Relaxed surfaces of GdNi2Ge2 (I4/mmm)

Miller indices refer to the conventional cell with roughly a = 4.1 Å, c = 9.8 Å. A slab's termination, or an adsorbate's site, needn't be the most stable one. Unless it was free, the lattice is the bulk crystal's, which may come from another functional.

A (001) slab (2 Gd, 4 Ge and 4 Ni atoms), relaxed in RPBE with the first 5 atoms held:
10
Lattice="4.1365 0 0 0 4.1365 0 0 0 24.0117" pbc="T T F"
Ge 0 0 6.502
Ni 2.068 0 7.632
Ni 0 2.068 7.632
Ge 2.068 2.068 8.816
Gd 0 0 10.109
Ge 2.068 2.068 11.34
Ni 2.068 0 12.582
Ni 0 2.068 12.582
Ge 0 0 13.913
Gd 2.068 2.068 14.658

A (001) slab (2 Gd, 4 Ge and 4 Ni atoms), relaxed in RPBE with the first 5 atoms held:
10
Lattice="4.1365 0 0 0 4.1365 0 0 0 24.0117" pbc="T T F"
Gd 2.068 2.068 6.827
Ge 0 0 7.584
Ni 2.068 0 8.921
Ni 0 2.068 8.921
Ge 2.068 2.068 10.109
Gd 0 0 11.29
Ge 2.068 2.068 12.689
Ni 2.068 0 13.85
Ni 0 2.068 13.85
Ge 0 0 14.977

A (001) slab with O added as an adsorbate (8 Gd, 16 Ge, 16 Ni and 1 O atoms, net moment 0.9 μB), relaxed in RPBE with the first 20 atoms held:
41
Lattice="8.273 0 0 0 8.273 0 0 0 24.0117" pbc="T T F"
Ge 0 0 6.502
Ge 4.136 0 6.502
Ge 0 4.136 6.502
Ge 4.136 4.136 6.502
Ni 2.068 0 7.632
Ni 6.205 0 7.632
Ni 0 2.068 7.632
Ni 4.136 2.068 7.632
Ni 2.068 4.136 7.632
Ni 6.205 4.136 7.632
Ni 0 6.205 7.632
Ni 4.136 6.205 7.632
Ge 2.068 2.068 8.816
Ge 6.205 2.068 8.816
Ge 2.068 6.205 8.816
Ge 6.205 6.205 8.816
Gd 0 0 10.109
Gd 4.136 0 10.109
Gd 0 4.136 10.109
Gd 4.136 4.136 10.109
Ge 6.205 2.025 11.356
Ge 2.068 2.062 11.369
Ge 2.068 6.212 11.369
Ge 6.205 6.247 11.356
Ni 6.205 4.136 12.411
Ni 2.068 4.137 12.533
Ni 2.068 0 12.629
Ni 0.013 1.937 12.598
Ni 4.123 1.937 12.598
Ni 0.013 6.331 12.598
Ni 4.123 6.331 12.598
Ni 6.205 8.272 12.678
Ge 4.197 4.134 13.685
Ge 8.213 4.134 13.685
Ge 0.076 8.27 14.077
Ge 4.061 8.27 14.077
Gd 6.205 2.09 14.625
Gd 6.205 6.179 14.625
Gd 2.068 2.374 14.998
Gd 2.068 5.893 14.998
O 2.068 4.133 16.165

A (001) slab (8 Gd, 16 Ge and 16 Ni atoms), relaxed in RPBE with the first 20 atoms held:
40
Lattice="8.273 0 0 0 8.273 0 0 0 24.0117" pbc="T T F"
Ge 0 0 6.502
Ge 4.136 0 6.502
Ge 0 4.136 6.502
Ge 4.136 4.136 6.502
Ni 2.068 0 7.632
Ni 6.205 0 7.632
Ni 0 2.068 7.632
Ni 4.136 2.068 7.632
Ni 2.068 4.136 7.632
Ni 6.205 4.136 7.632
Ni 0 6.205 7.632
Ni 4.136 6.205 7.632
Ge 2.068 2.068 8.816
Ge 6.205 2.068 8.816
Ge 2.068 6.205 8.816
Ge 6.205 6.205 8.816
Gd 0 0 10.109
Gd 4.136 0 10.109
Gd 0 4.136 10.109
Gd 4.136 4.136 10.109
Ge 2.068 2.068 11.34
Ge 6.205 2.068 11.341
Ge 2.068 6.205 11.341
Ge 6.205 6.205 11.34
Ni 2.068 0 12.581
Ni 6.205 0 12.582
Ni 0 2.068 12.582
Ni 4.136 2.068 12.582
Ni 2.068 4.137 12.581
Ni 6.205 4.136 12.582
Ni 0 6.205 12.582
Ni 4.136 6.205 12.582
Ge 0 0 13.913
Ge 4.136 0 13.913
Ge 0 4.136 13.913
Ge 4.136 4.136 13.913
Gd 2.068 2.068 14.658
Gd 6.205 2.068 14.658
Gd 2.068 6.205 14.658
Gd 6.205 6.205 14.658
